Relaxed structures: P63/mmc La(0001) on Pnma Ni2Ge(001)

6 cells of La(0001) on 4 of Ni2Ge(001), with [11-20] along [010]; the film is strained by +3.8% and +1.0% in the plane and −2.2% along its normal. The learned potential PET-MAD placed the film on the substrate, for up to three pairs of terminations. DFT then relaxed up to 6 Å on each side of the interface, with the rest of the substrate held and the rest of the film rigid, and the same atoms of each slab alone.

The interface (Ge32La24Ni64), relaxed in r2SCAN+rVV10:
120
Lattice="3.7867 0 0 0 20.2218 0 0 0 38.4" pbc="T T F"
Ge 2.839 0.935 7.305
Ge 2.839 5.99 7.305
Ge 2.839 11.046 7.305
Ge 2.839 16.101 7.305
Ni 2.838 3.397 7.752
Ni 2.838 8.453 7.752
Ni 2.838 13.508 7.752
Ni 2.838 18.564 7.752
Ni 0.946 1.75 8.487
Ni 0.946 6.806 8.487
Ni 0.946 11.861 8.487
Ni 0.946 16.916 8.487
Ge 0.946 4.139 8.809
Ge 0.946 9.194 8.809
Ge 0.946 14.25 8.809
Ge 0.946 19.305 8.809
Ni 2.84 0.259 9.661
Ni 2.84 5.314 9.661
Ni 2.84 10.37 9.661
Ni 2.84 15.425 9.661
Ni 2.84 2.771 10.178
Ni 2.84 7.827 10.178
Ni 2.84 12.882 10.178
Ni 2.84 17.938 10.178
Ge 0.947 1.485 10.845
Ge 0.947 6.54 10.845
Ge 0.947 11.596 10.845
Ge 0.947 16.651 10.845
Ni 0.946 4.196 11.209
Ni 0.946 9.251 11.209
Ni 0.946 14.307 11.209
Ni 0.946 19.362 11.209
Ni 2.84 0.862 12.115
Ni 2.84 5.917 12.115
Ni 2.84 10.973 12.115
Ni 2.84 16.028 12.115
Ge 2.84 3.592 12.478
Ge 2.84 8.647 12.478
Ge 2.84 13.703 12.478
Ge 2.84 18.758 12.478
Ni 0.947 2.302 13.161
Ni 0.947 7.357 13.161
Ni 0.947 12.413 13.161
Ni 0.947 17.468 13.161
Ni 0.947 4.83 13.757
Ni 0.947 9.885 13.757
Ni 0.947 14.941 13.757
Ni 0.947 19.996 13.757
Ge 2.84 1.064 14.439
Ge 2.84 6.119 14.439
Ge 2.84 11.175 14.439
Ge 2.84 16.23 14.439
Ni 2.84 3.397 14.82
Ni 2.84 8.453 14.82
Ni 2.84 13.508 14.82
Ni 2.84 18.564 14.82
Ni 0.949 1.679 15.671
Ni 0.949 6.719 15.693
Ni 0.945 11.787 15.677
Ni 0.946 16.826 15.689
Ge 0.95 3.997 16.053
Ge 0.947 9.049 16.089
Ge 0.946 14.104 16.054
Ge 0.949 19.154 16.08
Ni 2.846 0.228 16.745
Ni 2.847 5.314 16.749
Ni 2.839 10.344 16.749
Ni 2.839 15.415 16.747
Ni 2.847 7.841 17.314
Ni 2.841 17.942 17.319
Ni 2.854 2.753 17.372
Ni 2.838 12.862 17.379
Ge 0.96 1.316 17.974
Ge 0.947 11.432 17.989
Ge 0.957 6.628 18.061
Ge 0.946 16.713 18.05
Ni 0.966 4.324 18.32
Ni 0.941 14.408 18.326
Ni 0.948 19.209 18.448
Ni 0.954 9.102 18.471
Ni 2.857 0.842 19.325
Ni 2.856 6.026 19.338
Ni 2.842 10.945 19.333
Ni 2.836 16.123 19.335
Ge 2.867 3.704 19.633
Ge 2.828 13.805 19.663
Ni 0.972 2.363 20.072
Ni 0.94 12.469 20.101
Ge 2.835 18.797 20.104
Ge 2.856 8.698 20.167
Ni 0.966 7.326 20.395
Ni 0.938 17.439 20.368
Ni 0.958 10.098 20.731
Ni 0.917 14.915 20.744
Ni 0.953 20.212 20.693
Ni 0.987 4.782 20.751
La 2.839 2.028 22.201
La 2.866 12.07 22.219
La 2.934 5.953 22.321
La 2.744 16.075 22.329
La 1.075 9.01 23.12
La 0.776 19.213 23.052
La 1.29 3.968 25.222
La 0.42 14.056 25.283
La 3.462 0.822 25.705
La 3.397 7.299 25.729
La 1.947 17.345 25.689
La 1.852 11.046 25.791
La 1.71 1.399 28.588
La 3.603 4.769 28.588
La 1.71 8.14 28.588
La 3.603 11.51 28.588
La 1.71 14.88 28.588
La 3.603 18.25 28.588
La 3.597 0.227 31.305
La 1.703 3.598 31.305
La 3.597 6.968 31.305
La 1.703 10.338 31.305
La 3.597 13.709 31.305
La 1.703 17.079 31.305

The strained slab of P63/mmc La(0001) alone (La24), relaxed in r2SCAN+rVV10:
24
Lattice="3.7867 0 0 0 20.2218 0 0 0 21.6" pbc="T T F"
La 3.499 2.279 6.252
La 3.496 5.868 6.294
La 1.621 19.474 6.497
La 1.586 8.734 6.562
La 3.431 16.07 6.618
La 3.168 12.171 6.656
La 1.645 3.875 8.973
La 0.759 14.215 9.088
La 3.683 0.455 9.31
La 1.678 17.435 9.287
La 3.546 7.503 9.403
La 1.594 10.885 9.359
La 1.729 1.873 12.356
La 3.623 5.243 12.356
La 1.729 8.613 12.356
La 3.623 11.983 12.356
La 1.729 15.354 12.356
La 3.623 18.724 12.356
La 3.616 0.701 15.072
La 1.723 4.071 15.072
La 3.616 7.441 15.072
La 1.723 10.812 15.072
La 3.616 14.182 15.072
La 1.723 17.552 15.072

The interface (Ge32La24Ni64), relaxed in r2SCAN+rVV10:
120
Lattice="3.7867 0 0 0 20.2218 0 0 0 38.4" pbc="T T F"
Ni 0.951 1.645 7.376
Ni 0.951 6.701 7.376
Ni 0.951 11.756 7.376
Ni 0.951 16.812 7.376
Ge 0.949 4.091 7.477
Ge 0.949 9.147 7.477
Ge 0.949 14.202 7.477
Ge 0.949 19.258 7.477
Ni 2.841 0.263 8.358
Ni 2.841 5.319 8.358
Ni 2.841 10.374 8.358
Ni 2.841 15.43 8.358
Ni 2.841 2.823 8.663
Ni 2.841 7.878 8.663
Ni 2.841 12.934 8.663
Ni 2.841 17.989 8.663
Ge 0.947 1.541 9.599
Ge 0.947 6.596 9.599
Ge 0.947 11.652 9.599
Ge 0.947 16.707 9.599
Ni 0.947 4.196 9.889
Ni 0.947 9.252 9.889
Ni 0.947 14.307 9.889
Ni 0.947 19.363 9.889
Ni 2.842 0.865 10.797
Ni 2.842 5.921 10.797
Ni 2.842 10.976 10.797
Ni 2.842 16.032 10.797
Ge 2.842 3.58 11.116
Ge 2.842 8.635 11.116
Ge 2.842 13.691 11.116
Ge 2.842 18.746 11.116
Ni 0.948 2.318 11.887
Ni 0.948 7.373 11.887
Ni 0.948 12.429 11.887
Ni 0.948 17.484 11.887
Ni 0.947 4.83 12.431
Ni 0.947 9.885 12.431
Ni 0.947 14.941 12.431
Ni 0.947 19.996 12.431
Ge 2.84 1.064 13.113
Ge 2.84 6.119 13.113
Ge 2.84 11.175 13.113
Ge 2.84 16.23 13.113
Ni 2.84 3.397 13.494
Ni 2.84 8.453 13.494
Ni 2.84 13.508 13.494
Ni 2.84 18.564 13.494
Ni 0.947 1.658 14.354
Ni 0.947 6.714 14.354
Ni 0.947 11.769 14.354
Ni 0.947 16.825 14.354
Ge 0.947 3.991 14.735
Ge 0.947 9.047 14.735
Ge 0.947 14.102 14.735
Ge 0.947 19.158 14.735
Ni 2.84 0.227 15.411
Ni 2.841 10.339 15.41
Ni 2.84 5.291 15.455
Ni 2.84 15.402 15.456
Ni 2.836 2.757 16.005
Ni 2.839 7.806 15.997
Ni 2.845 12.869 16.004
Ni 2.841 17.918 15.997
Ge 0.941 1.475 16.704
Ge 0.949 6.526 16.733
Ge 0.953 11.584 16.703
Ge 0.945 16.637 16.733
Ni 0.943 4.186 17.07
Ni 0.946 9.225 17.056
Ni 0.95 14.297 17.07
Ni 0.949 19.338 17.055
Ni 2.832 0.846 17.898
Ni 2.849 10.955 17.896
Ni 2.844 6.008 18.006
Ni 2.837 16.121 18.006
Ge 2.834 3.644 18.345
Ge 2.839 8.595 18.331
Ge 2.846 13.757 18.344
Ge 2.842 18.707 18.328
Ni 0.926 2.287 19.027
Ni 0.967 12.397 19.024
Ni 0.954 7.377 19.153
Ni 0.939 17.488 19.152
Ni 0.938 4.87 19.548
Ni 0.944 9.901 19.453
Ni 0.957 14.98 19.549
Ni 0.949 20.01 19.452
Ge 2.862 1.023 20.226
Ge 2.817 11.138 20.221
Ge 2.83 6.113 20.426
Ge 2.853 16.222 20.427
Ni 2.762 3.285 20.665
Ni 2.867 8.743 20.695
Ni 2.923 13.4 20.663
Ni 2.812 18.849 20.69
La 0.644 4.277 22.426
La 1.022 7.59 22.361
La 1.251 14.386 22.429
La 0.873 17.7 22.362
La 1.016 0.906 22.538
La 0.875 11.015 22.53
La 3.593 2.16 25.684
La 2.026 5.494 25.71
La 3.558 8.873 25.665
La 2.034 12.26 25.689
La 3.6 15.6 25.701
La 2.071 18.972 25.673
La 1.867 1.474 28.6
La 3.761 4.844 28.6
La 1.867 8.214 28.6
La 3.761 11.585 28.6
La 1.867 14.955 28.6
La 3.761 18.325 28.6
La 3.754 0.302 31.316
La 1.861 3.672 31.316
La 3.754 7.043 31.316
La 1.861 10.413 31.316
La 3.754 13.783 31.316
La 1.861 17.154 31.316

The interface (Ge32La24Ni64), relaxed in r2SCAN+rVV10:
120
Lattice="3.7867 0 0 0 20.2218 0 0 0 38.4" pbc="T T F"
Ni 2.838 0.05 7.423
Ni 2.838 5.106 7.423
Ni 2.838 10.161 7.423
Ni 2.838 15.216 7.423
Ni 2.838 2.7 7.848
Ni 2.838 7.755 7.848
Ni 2.838 12.811 7.848
Ni 2.838 17.866 7.848
Ge 0.946 1.385 8.015
Ge 0.946 6.44 8.015
Ge 0.946 11.496 8.015
Ge 0.946 16.551 8.015
Ni 0.946 4.139 8.683
Ni 0.946 9.194 8.683
Ni 0.946 14.249 8.683
Ni 0.946 19.305 8.683
Ni 2.845 0.848 9.643
Ni 2.845 5.903 9.643
Ni 2.845 10.959 9.643
Ni 2.845 16.014 9.643
Ge 2.84 3.575 9.979
Ge 2.84 8.63 9.979
Ge 2.84 13.685 9.979
Ge 2.84 18.741 9.979
Ni 0.949 2.26 10.668
Ni 0.949 7.315 10.668
Ni 0.949 12.371 10.668
Ni 0.949 17.426 10.668
Ni 0.947 4.797 11.222
Ni 0.947 9.852 11.222
Ni 0.947 14.908 11.222
Ni 0.947 19.963 11.222
Ge 2.84 1.056 11.94
Ge 2.84 6.111 11.94
Ge 2.84 11.167 11.94
Ge 2.84 16.222 11.94
Ni 2.84 3.397 12.317
Ni 2.84 8.453 12.317
Ni 2.84 13.508 12.317
Ni 2.84 18.564 12.317
Ni 0.947 1.658 13.177
Ni 0.947 6.714 13.177
Ni 0.947 11.769 13.177
Ni 0.947 16.825 13.177
Ge 0.947 3.991 13.558
Ge 0.947 9.047 13.558
Ge 0.947 14.102 13.558
Ge 0.947 19.158 13.558
Ni 2.84 0.226 14.241
Ni 2.84 5.281 14.241
Ni 2.84 10.337 14.241
Ni 2.84 15.392 14.241
Ni 2.84 2.753 14.837
Ni 2.84 7.809 14.837
Ni 2.84 12.864 14.837
Ni 2.84 17.92 14.837
Ge 0.945 1.477 15.527
Ge 0.945 6.493 15.498
Ge 0.949 11.586 15.526
Ge 0.948 16.603 15.497
Ni 0.945 4.14 15.891
Ni 0.942 9.273 15.912
Ni 0.949 14.251 15.891
Ni 0.951 19.386 15.909
Ni 2.837 5.893 16.707
Ni 2.843 16.005 16.707
Ni 2.837 0.902 16.803
Ni 2.843 11.011 16.803
Ge 2.833 3.571 17.217
Ge 2.833 8.714 17.171
Ge 2.847 13.685 17.218
Ge 2.847 18.824 17.167
Ni 0.936 7.386 17.738
Ni 0.958 17.499 17.736
Ni 0.944 2.286 17.83
Ni 0.95 12.398 17.825
Ni 0.922 4.754 18.38
Ni 0.971 14.868 18.379
Ni 0.941 9.945 18.601
Ni 0.952 20.054 18.592
Ge 2.811 6.025 18.993
Ge 2.869 16.14 18.993
Ge 2.83 1.224 19.171
Ge 2.85 11.345 19.168
Ni 2.811 8.345 19.481
Ni 2.868 18.462 19.478
Ni 2.818 3.601 19.709
Ni 2.863 13.723 19.712
Ni 0.913 6.616 20.114
Ni 0.98 16.735 20.112
Ni 0.919 2.009 20.42
Ni 0.975 12.135 20.414
Ge 0.908 8.813 20.749
Ge 0.984 18.935 20.746
Ge 0.925 4.352 20.932
Ge 0.97 14.475 20.935
La 2.905 0.451 22.244
La 2.772 10.568 22.229
La 2.807 6.701 22.273
La 2.873 16.822 22.271
La 2.784 3.433 23.25
La 2.901 13.551 23.25
La 0.092 8.933 25.644
La 1.633 5.62 25.687
La 0.261 15.729 25.688
La 1.812 19.047 25.656
La 0.28 2.007 25.791
La 1.614 12.11 25.788
La 1.903 2.985 28.674
La 0.009 6.355 28.674
La 1.903 9.726 28.674
La 0.009 13.096 28.674
La 1.903 16.466 28.674
La 0.009 19.836 28.674
La 1.896 0.786 31.391
La 0.003 4.157 31.391
La 1.896 7.527 31.391
La 0.003 10.897 31.391
La 1.896 14.268 31.391
La 0.003 17.638 31.391
